Relaxed surfaces of La5Bi3Au2Sb2 (P-3m1)

Miller indices refer to the conventional cell with roughly a = 4.6 Å, c = 20.3 Å. A slab's termination, or an adsorbate's site, needn't be the most stable one. Unless it was free, the lattice is the bulk crystal's, which may come from another functional.

A (01-14) slab with O added as an adsorbate (Au12Bi18La30OSb12), relaxed in RPBE with the first 46 atoms held:
73
Lattice="9.439 0 0 0 26.1962 0 0 0 23.3244" pbc="T T F"
Sb 2.36 15.038 6.562
Sb 7.079 15.038 6.562
Bi 2.36 10.228 6.883
Bi 7.079 10.228 6.883
La 0 12.581 6.945
La 4.72 12.581 6.945
Bi 2.36 5.456 7.085
Bi 7.079 5.456 7.085
La 0 7.838 7.171
La 4.72 7.838 7.171
Bi 2.36 0.682 7.284
Bi 7.079 0.682 7.284
Au 0 20.383 7.29
Au 4.72 20.383 7.29
La 0 3.09 7.369
La 4.72 3.09 7.369
La 2.36 18.442 7.524
La 7.079 18.442 7.524
Sb 2.36 22.091 7.662
Sb 7.079 22.091 7.662
La 0 24.529 7.66
La 4.72 24.529 7.66
Au 0 15.747 7.79
Au 4.72 15.747 7.79
Sb 0 17.534 9.913
Sb 4.72 17.534 9.913
La 2.36 15.078 10.143
La 7.079 15.078 10.143
Au 2.36 23.409 10.101
Au 7.079 23.409 10.101
Bi 0 12.733 10.207
Bi 4.72 12.733 10.207
La 2.36 10.358 10.313
La 7.079 10.358 10.313
Bi 0 7.996 10.412
Bi 4.72 7.996 10.412
La 0 21.095 10.412
La 4.72 21.095 10.412
La 2.36 5.635 10.511
La 7.079 5.635 10.511
Bi 0 3.26 10.618
Bi 4.72 3.26 10.618
La 2.36 0.915 10.682
La 7.079 0.915 10.682
Au 2.36 18.78 10.724
Au 7.079 18.78 10.724
Sb 0 24.628 10.925
Sb 4.719 24.616 10.957
Au 9.438 0.408 12.936
Au 4.722 0.237 13.041
La 0 17.548 13.129
Sb 2.614 20.218 13.132
Sb 6.826 20.219 13.131
La 4.72 17.564 13.158
La 0 12.867 13.454
La 4.719 12.88 13.454
Au 0.001 20.688 13.548
Bi 2.355 15.286 13.565
Bi 7.085 15.286 13.565
La 1.993 23.803 13.597
La 7.449 23.803 13.599
La 0 8.163 13.654
La 4.72 8.162 13.653
Bi 2.362 10.54 13.744
Bi 7.078 10.541 13.744
Au 4.719 22.258 13.829
La 4.72 3.435 13.874
La 0.001 3.469 13.893
Bi 2.363 5.802 13.939
Bi 7.076 5.803 13.939
Sb 2.368 1.047 14.225
Sb 7.072 1.051 14.228
O 0.002 23.414 14.361

A (01-14) slab with CO added as an adsorbate (Au12Bi18CLa30OSb12), relaxed in RPBE with the first 46 atoms held:
74
Lattice="9.439 0 0 0 26.1962 0 0 0 23.3244" pbc="T T F"
Sb 2.36 15.038 6.562
Sb 7.079 15.038 6.562
Bi 2.36 10.228 6.883
Bi 7.079 10.228 6.883
La 0 12.581 6.945
La 4.72 12.581 6.945
Bi 2.36 5.456 7.085
Bi 7.079 5.456 7.085
La 0 7.838 7.171
La 4.72 7.838 7.171
Bi 2.36 0.682 7.284
Bi 7.079 0.682 7.284
Au 0 20.383 7.29
Au 4.72 20.383 7.29
La 0 3.09 7.369
La 4.72 3.09 7.369
La 2.36 18.442 7.524
La 7.079 18.442 7.524
Sb 2.36 22.091 7.662
Sb 7.079 22.091 7.662
La 0 24.529 7.66
La 4.72 24.529 7.66
Au 0 15.747 7.79
Au 4.72 15.747 7.79
Sb 0 17.534 9.913
Sb 4.72 17.534 9.913
La 2.36 15.078 10.143
La 7.079 15.078 10.143
Au 2.36 23.409 10.101
Au 7.079 23.409 10.101
Bi 0 12.733 10.207
Bi 4.72 12.733 10.207
La 2.36 10.358 10.313
La 7.079 10.358 10.313
Bi 0 7.996 10.412
Bi 4.72 7.996 10.412
La 0 21.095 10.412
La 4.72 21.095 10.412
La 2.36 5.635 10.511
La 7.079 5.635 10.511
Bi 0 3.26 10.618
Bi 4.72 3.26 10.618
La 2.36 0.915 10.682
La 7.079 0.915 10.682
Au 2.36 18.78 10.724
Au 7.079 18.78 10.724
Sb 4.722 24.648 10.905
Sb 9.437 24.621 10.938
Au 4.709 0.176 13.058
Au 9.437 0.216 13.054
La 0.001 17.636 13.17
La 4.733 17.574 13.167
Sb 2.432 20.014 13.226
Sb 7.037 20.033 13.205
La 2.227 23.684 13.43
La 7.156 23.716 13.424
La 0.002 12.879 13.459
La 4.72 12.883 13.459
Bi 2.355 15.283 13.547
Au 0.032 21.393 13.476
Au 4.726 21.795 13.524
Bi 7.091 15.279 13.555
La 4.719 8.144 13.658
La 9.438 8.146 13.658
Bi 2.361 10.527 13.74
Bi 7.078 10.528 13.737
La 4.715 3.41 13.876
La 9.436 3.404 13.877
Bi 2.356 5.775 13.933
Bi 7.079 5.774 13.935
Sb 2.362 1.027 14.199
Sb 7.064 1.04 14.181
C 0.156 23.347 14.823
O 8.598 23.496 15.52

A (01-14) slab with CO added as an adsorbate (Au12Bi18CLa30OSb12), relaxed in RPBE with the first 46 atoms held:
74
Lattice="9.439 0 0 0 26.1962 0 0 0 23.3244" pbc="T T F"
Sb 2.36 15.038 6.562
Sb 7.079 15.038 6.562
Bi 2.36 10.228 6.883
Bi 7.079 10.228 6.883
La 0 12.581 6.945
La 4.72 12.581 6.945
Bi 2.36 5.456 7.085
Bi 7.079 5.456 7.085
La 0 7.838 7.171
La 4.72 7.838 7.171
Bi 2.36 0.682 7.284
Bi 7.079 0.682 7.284
Au 0 20.383 7.29
Au 4.72 20.383 7.29
La 0 3.09 7.369
La 4.72 3.09 7.369
La 2.36 18.442 7.524
La 7.079 18.442 7.524
Sb 2.36 22.091 7.662
Sb 7.079 22.091 7.662
La 0 24.529 7.66
La 4.72 24.529 7.66
Au 0 15.747 7.79
Au 4.72 15.747 7.79
Sb 0 17.534 9.913
Sb 4.72 17.534 9.913
La 2.36 15.078 10.143
La 7.079 15.078 10.143
Au 2.36 23.409 10.101
Au 7.079 23.409 10.101
Bi 0 12.733 10.207
Bi 4.72 12.733 10.207
La 2.36 10.358 10.313
La 7.079 10.358 10.313
Bi 0 7.996 10.412
Bi 4.72 7.996 10.412
La 0 21.095 10.412
La 4.72 21.095 10.412
La 2.36 5.635 10.511
La 7.079 5.635 10.511
Bi 0 3.26 10.618
Bi 4.72 3.26 10.618
La 2.36 0.915 10.682
La 7.079 0.915 10.682
Au 2.36 18.78 10.724
Au 7.079 18.78 10.724
Sb -0.001 24.644 10.923
Sb 4.72 24.644 10.923
Au 4.723 0.267 13.026
Au 9.436 0.267 13.026
Sb 2.36 20.121 13.128
Sb 7.079 20.131 13.148
La 0.001 17.669 13.165
La 4.718 17.669 13.165
La 7.079 23.768 13.324
La 2.36 23.763 13.368
La 0 12.911 13.456
La 4.72 12.911 13.456
Bi 2.36 15.328 13.545
Bi 7.079 15.326 13.544
Au 4.74 21.81 13.606
Au 9.419 21.81 13.606
La 0.001 8.164 13.654
La 4.719 8.164 13.654
Bi 2.36 10.548 13.739
Bi 7.079 10.548 13.74
La 0 3.427 13.882
La 4.72 3.427 13.882
Bi 2.36 5.78 13.941
Bi 7.079 5.78 13.94
Sb 2.36 1.002 14.244
Sb 7.079 0.966 14.273
C 2.36 22.49 15.73
O 2.36 21.959 16.754
